Relaxed surfaces of Hf2Se3 (Cc)

Miller indices refer to the conventional cell with roughly a = 11.2 Å, b = 6.4 Å, c = 13.1 Å, beta = 106.5°. A slab's termination, or an adsorbate's site, needn't be the most stable one. Unless it was free, the lattice is the bulk crystal's, which may come from another functional.

A (001) slab with N added as an adsorbate (8 Hf, 1 N and 12 Se atoms), relaxed in RPBE with the first 10 atoms held:
21
Lattice="6.508 0 0 -3.254 5.6447 0 0 0 26.0403" pbc="T T F"
Se 2.708 1.88 6.306
Se -0.539 3.758 6.29
Se 2.718 5.638 6.306
Hf 0.528 1.895 7.885
Hf 3.821 3.755 7.879
Hf 0.54 5.636 7.869
Se 1.602 0.058 9.56
Se 4.83 1.799 9.587
Se 1.701 3.773 9.56
Hf -0.551 3.74 10.9
Se 0.52 1.833 12.619
Se 3.745 3.705 12.62
Se 0.676 5.584 12.67
Hf 2.619 1.741 14.26
Hf -0.614 3.805 14.251
Hf 3.057 5.6 14.442
N -1.458 5.61 15.213
Se 4.883 1.84 15.947
Se 1.663 3.683 15.956
Hf -0.069 5.566 16.836
Se -1.286 5.435 18.865

A (001) slab with OH added as an adsorbate (1 H, 8 Hf, 1 O and 12 Se atoms), relaxed in RPBE with the first 13 atoms held:
22
Lattice="6.508 0 0 -3.254 5.6447 0 0 0 26.0403" pbc="T T F"
Se 2.708 1.88 6.306
Se -0.539 3.758 6.29
Se 2.718 5.638 6.306
Hf 0.528 1.895 7.885
Hf 3.821 3.755 7.879
Hf 0.54 5.636 7.869
Se 1.602 0.058 9.56
Se 4.83 1.799 9.587
Se 1.701 3.773 9.56
Hf -0.551 3.74 10.9
Se 0.541 1.87 12.64
Se 3.797 3.769 12.644
Se 3.793 0.002 12.688
Hf 2.644 2.012 14.279
Hf -0.439 3.766 14.337
Hf 2.643 5.539 14.334
Se 1.529 0.017 15.943
Se 4.917 1.954 15.942
Se 1.702 3.626 16.08
Hf 0.545 5.624 17.081
O 0.554 5.621 19.026
H 0.757 5.289 19.905

A (001) slab with OH added as an adsorbate (1 H, 8 Hf, 1 O and 12 Se atoms), relaxed in RPBE with the first 10 atoms held:
22
Lattice="6.508 0 0 -3.254 5.6447 0 0 0 26.0403" pbc="T T F"
Se 2.708 1.88 6.306
Se -0.539 3.758 6.29
Se 2.718 5.638 6.306
Hf 0.528 1.895 7.885
Hf 3.821 3.755 7.879
Hf 0.54 5.636 7.869
Se 1.602 0.058 9.56
Se 4.83 1.799 9.587
Se 1.701 3.773 9.56
Hf -0.551 3.74 10.9
Se 3.768 0.052 12.672
Se 0.502 1.873 12.667
Se 3.834 3.801 12.67
Hf 2.625 2.047 14.282
Hf 2.609 5.547 14.337
Hf -0.409 3.817 14.352
Se 1.514 0.045 15.943
Se 4.911 1.981 15.937
Se 1.704 3.646 16.111
Hf 3.787 0.01 17.078
O 3.791 0.007 19.023
H 0.717 5.302 19.901

A (001) slab with O added as an adsorbate (8 Hf, 1 O and 12 Se atoms), relaxed in RPBE with the first 13 atoms held:
21
Lattice="6.508 0 0 -3.254 5.6447 0 0 0 26.0403" pbc="T T F"
Se 2.708 1.88 6.306
Se -0.539 3.758 6.29
Se 2.718 5.638 6.306
Hf 0.528 1.895 7.885
Hf 3.821 3.755 7.879
Hf 0.54 5.636 7.869
Se 1.602 0.058 9.56
Se 4.83 1.799 9.587
Se 1.701 3.773 9.56
Hf -0.551 3.74 10.9
Se 0.541 1.87 12.64
Se 3.797 3.769 12.644
Se 3.793 0.002 12.688
Hf 5.971 0 14.301
Hf 2.707 1.889 14.298
Hf -0.544 3.749 14.311
Se 1.541 0.011 15.971
Se 4.916 1.941 15.976
Se 1.685 3.689 15.974
Hf 0.54 5.626 17.312
O 0.545 5.59 19.076

A (001) slab (8 Hf and 12 Se atoms), relaxed in RPBE with the first 13 atoms held:
20
Lattice="6.508 0 0 -3.254 5.6447 0 0 0 26.0403" pbc="T T F"
Se 2.708 1.88 6.306
Se -0.539 3.758 6.29
Se 2.718 5.638 6.306
Hf 0.528 1.895 7.885
Hf 3.821 3.755 7.879
Hf 0.54 5.636 7.869
Se 1.602 0.058 9.56
Se 4.83 1.799 9.587
Se 1.701 3.773 9.56
Hf -0.551 3.74 10.9
Se 0.541 1.87 12.64
Se 3.797 3.769 12.644
Se 3.793 0.002 12.688
Hf 2.645 1.987 14.249
Hf -0.318 3.826 14.388
Hf 2.555 5.459 14.385
Se 4.954 1.972 15.933
Se -1.781 5.64 15.962
Se 1.798 3.472 16.182
Hf 0.581 5.546 16.78

A (001) slab with CO added as an adsorbate (1 C, 8 Hf, 1 O and 12 Se atoms), relaxed in RPBE with the first 13 atoms held:
22
Lattice="6.508 0 0 -3.254 5.6447 0 0 0 26.0403" pbc="T T F"
Se 2.708 1.88 6.306
Se -0.539 3.758 6.29
Se 2.718 5.638 6.306
Hf 0.528 1.895 7.885
Hf 3.821 3.755 7.879
Hf 0.54 5.636 7.869
Se 1.602 0.058 9.56
Se 4.83 1.799 9.587
Se 1.701 3.773 9.56
Hf -0.551 3.74 10.9
Se 0.541 1.87 12.64
Se 3.797 3.769 12.644
Se 3.793 0.002 12.688
Hf 2.653 1.867 14.316
Hf -0.475 3.867 14.349
Hf 2.717 5.582 14.322
Se 4.943 1.989 15.92
Se 1.423 0.003 16
Se 1.736 3.584 16.006
Hf 0.526 5.611 16.902
C -0.019 4.648 18.796
O -0.287 4.178 19.83

A (001) slab with CO added as an adsorbate (1 C, 8 Hf, 1 O and 12 Se atoms), relaxed in RPBE with the first 13 atoms held:
22
Lattice="6.508 0 0 -3.254 5.6447 0 0 0 26.0403" pbc="T T F"
Se 2.708 1.88 6.306
Se -0.539 3.758 6.29
Se 2.718 5.638 6.306
Hf 0.528 1.895 7.885
Hf 3.821 3.755 7.879
Hf 0.54 5.636 7.869
Se 1.602 0.058 9.56
Se 4.83 1.799 9.587
Se 1.701 3.773 9.56
Hf -0.551 3.74 10.9
Se 0.541 1.87 12.64
Se 3.797 3.769 12.644
Se 3.793 0.002 12.688
Hf 5.997 0.047 14.316
Hf 2.742 1.779 14.34
Hf -0.577 3.807 14.339
Se 1.712 3.652 15.933
Se 1.428 0.016 16.013
Se 4.969 2.041 15.986
Hf 3.784 0.021 16.916
C 3.14 0.98 18.781
O 2.819 1.453 19.799
